Relaxed crystal structures

KBaI3 (R3c), relaxed in r2SCAN+rVV10:
{"group": "R3c", "cell": {"a": 8.803, "c": 22.724}, "sites": [["K", "6a", 0, 0, 0], ["Ba", "6a", 0, 0, 0.2049], ["I", "18b", 0.0395, 0.3651, 0.2718]]}

CuGeI3 (P6322), relaxed in r2SCAN+rVV10:
{"group": "P6_322", "cell": {"a": 7.231, "c": 6.739}, "sites": [["Cu", "2b", 0, 0, 0.25], ["Ge", "2c", "1/3", "2/3", 0.25], ["I", "6g", 0.3164, 0, 0]]}

AgGeI3 (P6322), relaxed in r2SCAN+rVV10:
{"group": "P6_322", "cell": {"a": 7.399, "c": 6.884}, "sites": [["Ag", "2b", 0, 0, 0.25], ["Ge", "2c", "1/3", "2/3", 0.25], ["I", "6g", 0.3371, 0, 0]]}

CsSiI3 (Pm-3m), relaxed in r2SCAN+rVV10:
{"group": "Pm-3m", "cell": {"a": 5.781}, "sites": [["Cs", "1a", 0, 0, 0], ["Si", "1b", 0.5, 0.5, 0.5], ["I", "3c", 0, 0.5, 0.5]]}
